Relaxed structures: I41/amd BaCu2O2(001) on Pm-3m BaSnO3(100)

1 cell of BaCu2O2(001) on 2 of BaSnO3(100), with [010] along [011]; the film is strained by +2.4% and +2.4% in the plane and −1.8% along its normal. The learned potential PET-MAD placed the film on the substrate, for up to three pairs of terminations. DFT then relaxed up to 6 Å on each side of the interface, with the rest of the substrate held and the rest of the film rigid, and the same atoms of each slab alone.

The interface (18 Ba, 16 Cu, 46 O and 10 Sn atoms), relaxed in r2SCAN+rVV10:
90
Lattice="4.1233 4.1233 0 -4.1233 4.1233 0 0 0 51.2" pbc="T T F"
O 2.059 2.06 6.634
O 2.059 6.183 6.634
Ba -4.122 4.122 6.758
Ba 0.001 4.122 6.758
O 0 2.06 8.694
O -2.061 4.122 8.695
O 2.062 4.122 8.695
Sn -2.063 6.183 8.673
O 0 6.183 8.694
Sn 2.061 6.183 8.673
O -2.063 2.062 10.744
O 2.061 2.062 10.744
Ba -0.003 4.12 10.773
Ba 4.121 4.12 10.773
Sn -2.062 2.062 12.807
O 0 2.062 12.807
Sn 2.062 2.062 12.807
O -2.062 4.123 12.807
O 2.062 4.123 12.807
O 0 6.185 12.807
Ba 0 0 14.869
O -2.062 2.062 14.869
O 2.062 2.062 14.869
Ba 0 4.123 14.869
Sn -2.062 2.062 16.93
O 0 2.062 16.93
Sn 2.062 2.062 16.93
O -2.062 4.123 16.93
O 2.062 4.123 16.93
O 0 6.185 16.93
Ba 0 0 18.992
O -2.062 2.062 18.992
O 2.062 2.062 18.992
Ba 0 4.123 18.992
O 2.026 4.126 21.038
O 0.004 6.223 21.015
O -0.001 2.031 21.087
O -2.022 4.122 21.055
Sn -2.052 6.189 21.055
Sn 2.055 6.183 21.056
Ba 0.011 0.022 23.067
Ba -0.011 4.115 23.104
O -1.978 6.199 23.112
O 1.987 6.163 23.137
O 0.03 2.27 25.121
O -2.298 4.13 25.102
O 2.37 4.094 25.137
Sn 2.068 2.071 25.192
Sn 2.032 6.132 25.207
O -0.02 5.813 25.372
Cu -0.391 3.911 26.51
O -1.831 2.277 27.173
Ba -4.08 4.165 27.161
O 2.022 2.12 27.332
Cu 1.058 3.264 28.412
Cu -0.976 5.289 28.457
O 0.15 4.361 29.546
Ba -1.944 2.206 29.648
O 0.108 0.15 29.807
Cu 1.144 1.178 30.898
Cu 3.204 3.24 30.903
O 2.174 2.206 32.002
Ba 0.111 4.271 32.126
O -1.949 2.208 32.251
Cu -0.918 1.179 33.359
Cu -2.979 3.24 33.357
O 0.113 0.148 34.464
Ba 2.172 2.21 34.589
O 0.107 4.273 34.712
Cu -0.921 3.239 35.819
Cu 1.14 5.302 35.819
O -1.95 2.206 36.927
Ba 0.111 0.148 37.051
O 2.174 2.208 37.175
Cu 1.144 3.24 38.282
Cu -0.918 5.302 38.284
O 0.113 4.271 39.388
Ba -1.952 2.21 39.514
O 0.107 0.15 39.636
Cu 1.129 1.17 40.795
Cu 3.211 3.251 40.785
O 2.178 2.214 41.907
O -1.847 2.316 42.007
Ba 0.103 4.271 41.999
Cu -0.826 1.195 43.035
Cu -2.972 3.339 43.031
O 0.187 0.229 44.174
Cu 1.416 5.577 44.514
Ba 2.137 2.174 44.562
O 0.138 4.314 44.563

The strained slab of I41/amd BaCu2O2(001) alone (8 Ba, 16 Cu and 16 O atoms), relaxed in r2SCAN+rVV10:
40
Lattice="4.1233 4.1233 0 -4.1233 4.1233 0 0 0 30.72" pbc="T T F"
Ba 0.02 0.182 6.64
O -1.659 2.07 6.621
Cu -0.695 3.571 6.674
O 2.249 2.323 7.015
Cu -0.916 5.419 8.13
Cu 1.216 3.282 8.153
Ba -1.985 2.231 9.207
O 0.171 4.391 9.172
O 0.102 0.178 9.299
Cu 1.146 1.207 10.413
Cu 3.192 3.253 10.414
O 2.181 2.213 11.556
Ba 0.119 4.277 11.68
O -1.942 2.215 11.804
Cu -0.911 1.186 12.913
Cu -2.972 3.247 12.911
O 0.121 0.155 14.017
Ba 2.179 2.217 14.143
O 0.115 4.28 14.265
Cu -0.914 3.245 15.372
Cu 1.147 5.309 15.373
O -1.942 2.213 16.48
Ba 0.119 0.154 16.604
O 2.182 2.215 16.729
Cu 1.152 3.247 17.836
Cu -0.911 5.309 17.837
O 0.121 4.278 18.942
Ba -1.944 2.217 19.067
O 0.115 0.157 19.19
Cu 1.136 1.177 20.349
Cu 3.219 3.258 20.338
O 2.185 2.221 21.461
O -1.839 2.323 21.561
Ba 0.111 4.277 21.552
Cu -0.819 1.202 22.588
Cu -2.964 3.345 22.585
O 0.195 0.236 23.728
Ba 2.144 2.18 24.115
O 0.145 4.321 24.117
Cu 1.424 5.584 24.068

The interface (18 Ba, 16 Cu, 46 O and 10 Sn atoms), relaxed in r2SCAN+rVV10:
90
Lattice="4.1233 4.1233 0 -4.1233 4.1233 0 0 0 51.84" pbc="T T F"
O -0.001 2.059 6.718
Sn 2.06 2.06 6.736
O -2.059 4.122 6.718
O 2.064 4.122 6.718
O -0.001 6.182 6.718
Sn 2.06 6.184 6.736
Ba -0.002 4.12 8.709
Ba -0.002 8.243 8.709
O -2.062 6.184 8.762
O 2.062 6.184 8.762
O 0.001 2.061 10.818
O -2.059 4.122 10.819
O 2.064 4.122 10.819
Sn -2.061 6.183 10.824
O 0.001 6.184 10.818
Sn 2.062 6.183 10.824
Ba 0 0 12.879
O -2.062 2.062 12.879
O 2.062 2.062 12.879
Ba 0 4.123 12.879
Sn -2.062 2.062 14.941
O 0 2.062 14.941
Sn 2.062 2.062 14.941
O -2.062 4.123 14.941
O 2.062 4.123 14.941
O 0 6.185 14.941
Ba 0 0 17.002
O -2.062 2.062 17.002
O 2.062 2.062 17.002
Ba 0 4.123 17.002
Sn -2.062 2.062 19.064
O 0 2.062 19.064
Sn 2.062 2.062 19.064
O -2.062 4.123 19.064
O 2.062 4.123 19.064
O 0 6.185 19.064
Ba -0.002 4.121 21.102
O -2.042 6.198 21.132
O 2.043 6.171 21.121
Ba 0 8.245 21.105
O -0.008 2.039 23.138
Sn 2.063 2.062 23.195
O -2.079 4.113 23.152
O 2.056 4.127 23.209
O 0.006 6.178 23.221
Sn 2.055 6.175 23.182
Ba -0.075 4.047 25.127
Ba 0.03 0.035 25.162
O 2.033 2.046 25.241
O -1.936 2.155 25.268
Cu 1.57 5.741 26.968
O 0.279 4.621 27.686
O 0.209 0.215 27.843
Ba -1.872 6.331 27.792
Cu -0.828 1.258 28.927
Cu -2.873 3.308 28.945
O -1.794 2.328 30.051
Ba 0.237 4.325 30.187
O -1.823 6.401 30.375
Cu -2.851 5.38 31.472
Cu -0.8 7.431 31.466
O -3.894 4.348 32.547
Ba -1.833 2.289 32.671
O 0.23 4.35 32.795
Cu 1.26 3.321 33.904
Cu -0.8 5.381 33.902
O -1.831 6.413 35.009
Ba 0.227 0.228 35.134
O -1.837 2.292 35.257
Cu -0.805 3.32 36.364
Cu 1.258 5.38 36.364
O 0.229 4.348 37.472
Ba -1.833 6.412 37.596
O -3.894 4.35 37.72
Cu -0.8 1.258 38.827
Cu -2.863 3.321 38.829
O -1.831 2.289 39.933
Ba 0.227 4.352 40.059
O 2.286 2.292 40.181
Cu 1.267 1.269 41.33
Cu 3.308 3.312 41.34
Ba -1.841 2.289 42.544
O -3.89 4.355 42.452
O 0.332 4.458 42.552
Cu 1.353 3.337 43.58
Cu -0.793 5.48 43.576
O 2.366 2.37 44.719
Ba 0.192 0.192 45.107
O -1.807 2.332 45.108
Cu -0.528 3.596 45.059
